Relaxed structures from a DFT study of these cases:
- solid Mg(C8H20N2)(hfac)2 (C8H20N2 has SMILES CCN(CC)CCN(C)C); molecular crystal, 4 formula units per primitive cell, an ordered model of a disordered crystal
- gaseous Mg(C8H20N2)(hfac)2 (C8H20N2 has SMILES CCN(CC)CCN(C)C); 4 formula units per primitive cell, an ordered model of a disordered crystal

They can include metastable forms, forms that only their symmetry keeps from distorting, and reference structures, such as a clean host or a free molecule. Many lattices were held, and may come from another functional.

The crystal (MgC18H22N2O4F12), relaxed in rev-vdW-DF2 with the lattice free:
{"group": "P2_1/c", "cell": {"a": 10.976, "b": 13.305, "c": 16.977, "beta": 91.0}, "sites": [["C", "4e", 0.0171, 0.7099, 0.6951], ["C", "4e", 0.0262, 0.2414, 0.8881], ["C", "4e", 0.036, 0.1408, 0.677], ["C", "4e", 0.07, 0.1724, 0.753], ["C", "4e", 0.1364, 0.1119, 0.6188], ["C", "4e", 0.1558, 0.6514, 0.3896], ["C", "4e", 0.1603, 0.5511, 0.4336], ["C", "4e", 0.2486, 0.1043, 0.1427], ["C", "4e", 0.2659, 0.0134, 0.4193], ["C", "4e", 0.2827, 0.0002, 0.1763], ["C", "4e", 0.2979, 0.6566, 0.9662], ["C", "4e", 0.3068, 0.5796, 0.2582], ["C", "4e", 0.3366, 0.7368, 0.4453], ["C", "4e", 0.3593, 0.6262, 0.3332], ["C", "4e", 0.3762, 0.5534, 0.6392], ["C", "4e", 0.424, 0.6412, 0.6732], ["C", "4e", 0.4527, 0.5711, 0.8888], ["C", "4e", 0.4631, 0.1893, 0.8641], ["F", "4e", 0.0168, 0.6663, 0.0929], ["F", "4e", 0.018, 0.6747, 0.5578], ["F", "4e", 0.1163, 0.0184, 0.5888], ["F", "4e", 0.1257, 0.1164, 0.1381], ["F", "4e", 0.1362, 0.1776, 0.5571], ["F", "4e", 0.1495, 0.2431, 0.8974], ["F", "4e", 0.251, 0.1124, 0.6511], ["F", "4e", 0.2936, 0.1218, 0.0698], ["F", "4e", 0.2943, 0.1773, 0.1917], ["F", "4e", 0.366, 0.1807, 0.8133], ["F", "4e", 0.4308, 0.1463, 0.9335], ["F", "4e", 0.4811, 0.2108, 0.378], ["H", "4e", 0.0662, 0.5268, 0.4445], ["H", "4e", 0.1038, 0.7064, 0.4237], ["H", "4e", 0.1062, 0.6419, 0.3332], ["H", "4e", 0.1655, 0.172, 0.7707], ["H", "4e", 0.1679, 0.004, 0.4287], ["H", "4e", 0.1996, 0.6539, 0.9782], ["H", "4e", 0.2045, 0.009, 0.8998], ["H", "4e", 0.2071, 0.5568, 0.4913], ["H", "4e", 0.2264, 0.5326, 0.2692], ["H", "4e", 0.2789, 0.0648, 0.3695], ["H", "4e", 0.2813, 0.6371, 0.2143], ["H", "4e", 0.3086, 0.0467, 0.4728], ["H", "4e", 0.318, 0.6868, 0.4958], ["H", "4e", 0.3468, 0.6328, 0.0209], ["H", "4e", 0.3761, 0.5305, 0.2322], ["H", "4e", 0.3849, 0.5662, 0.3757], ["H", "4e", 0.4165, 0.523, 0.5863], ["H", "4e", 0.4359, 0.7341, 0.4367], ["H", "4e", 0.4431, 0.6676, 0.3194], ["H", "4e", 0.465, 0.5139, 0.8428], ["H", "4e", 0.4963, 0.6409, 0.8692], ["H", "4e", 0.4994, 0.5448, 0.9434], ["Mg", "4e", 0.2341, 0.6604, 0.7982], ["N", "4e", 0.276, 0.699, 0.3718], ["N", "4e", 0.3211, 0.5852, 0.9011], ["O", "4e", 0.0706, 0.635, 0.8521], ["O", "4e", 0.1303, 0.7207, 0.7075], ["O", "4e", 0.226, 0.5241, 0.7373], ["O", "4e", 0.3893, 0.6856, 0.7346]]}

A free molecule (18 C, 12 F, 22 H, 1 Mg, 2 N and 4 O atoms), relaxed in rev-vdW-DF2:
59
pbc="F F F"
H 3.198 -3.43 0.555
H 1.546 3.266 2.63
H 0.813 2.368 -2.868
H 1.443 1.059 -3.884
H 1.643 0.981 -2.119
H -1.458 3.01 -3.218
H -2.276 3.899 -1.919
H -3.045 2.468 -2.621
H -2.786 -3.263 -0.067
H -1.438 -2.715 -1.124
H -1.087 -3.323 0.505
H -1.601 -2.063 2.45
H -3.328 -2.018 1.952
H -2.438 -0.495 2.321
H -3.097 0.332 0.32
H -3.842 -1.105 -0.42
H -1.019 0.812 -3.685
H -0.142 -0.564 -2.98
H -0.424 2.544 -0.966
H -1.987 2.076 -0.315
H -3.123 0.379 -2.212
H -2.105 -1.061 -2.239
F 2.855 -2.129 -2.914
F 1.478 -3.82 -2.64
F 3.491 -3.885 -1.758
F 1.415 -3.308 3.74
F 3.438 -3.517 2.908
F 2.795 -1.596 3.757
F 4.312 1.423 0.947
F 3.736 3.394 1.727
F 3.526 2.957 -0.417
F -1.599 1.885 4.101
F -0.39 3.71 3.937
F -2.084 3.389 2.574
O 0.897 -1.597 -1.02
O 0.857 -1.382 1.765
O 1.665 0.943 0.238
O -0.767 1.104 1.575
C 2.37 -2.73 0.489
C 1.155 2.46 2.016
C 1.847 -2.394 -0.766
C 1.813 -2.201 1.667
C 1.97 1.878 1.031
C -0.166 2.031 2.194
C 2.436 -3.067 -2.021
C 2.382 -2.664 3.024
C 3.399 2.424 0.833
C -1.052 2.765 3.219
C 0.957 1.279 -2.922
C -2.077 2.893 -2.317
C -1.807 -2.745 -0.092
C -2.352 -1.497 1.883
C -2.883 -0.562 -0.286
C -0.353 0.508 -2.854
C -1.382 2.069 -1.233
C -2.337 -0.16 -1.651
N -1.917 -1.386 0.474
N -1.087 0.639 -1.558
Mg 0.008 -0.267 0.252

A free molecule (18 C, 12 F, 22 H, 1 Mg, 2 N and 4 O atoms), relaxed in rev-vdW-DF2:
59
pbc="F F F"
H -2.999 -3.498 0.496
H 1.026 0.381 4.291
H 2.861 -0.178 -3.773
H 3.691 -1.536 -2.993
H 4.049 0.123 -2.479
H 3.763 2.016 0.665
H 4.014 0.436 -0.104
H 2.686 0.66 1.059
H -3.122 0.157 -1.463
H -2.971 1.347 -2.797
H -1.894 -0.09 -2.724
H -1.49 3.022 0.094
H -2.91 1.948 0.126
H -2.732 3.142 -1.206
H 0.01 2.91 -1.6
H -0.893 2.506 -3.073
H 1.375 -1.408 -2.121
H 2.538 -1.121 -0.835
H 1.703 2.429 -0.496
H 2.929 2.013 -1.711
H 1.349 1.591 -3.284
H 0.22 0.229 -3.102
F -2.226 -4.811 -1.317
F -0.13 -4.273 -1.687
F -1.718 -3.427 -2.949
F -4.598 -0.583 2.1
F -4.32 -2.751 2.314
F -3.082 -1.365 3.488
F 0.528 -3.116 3.287
F 1.696 -1.861 4.661
F 2.614 -2.611 2.811
F -0.838 3.408 3.175
F 0.635 2.697 4.64
F 1.31 3.685 2.796
O -0.737 -1.612 -1.073
O -2.001 -0.372 1.097
O 0.788 -1.125 1.323
O 0.133 1.596 1.315
C -2.41 -2.602 0.327
C 0.814 0.326 3.228
C -1.502 -2.564 -0.739
C -2.599 -1.483 1.156
C 0.976 -0.895 2.551
C 0.429 1.486 2.541
C -1.402 -3.788 -1.67
C -3.662 -1.56 2.272
C 1.459 -2.125 3.346
C 0.383 2.822 3.309
C 3.242 -0.548 -2.809
C 3.246 1.14 0.246
C -2.41 0.669 -2.124
C -2.188 2.452 -0.532
C -0.426 2.073 -2.165
C 2.135 -0.697 -1.766
C 2.325 1.606 -0.875
C 0.665 1.087 -2.573
N -1.447 1.433 -1.305
N 1.404 0.555 -1.401
Mg -0.284 0.055 0.033
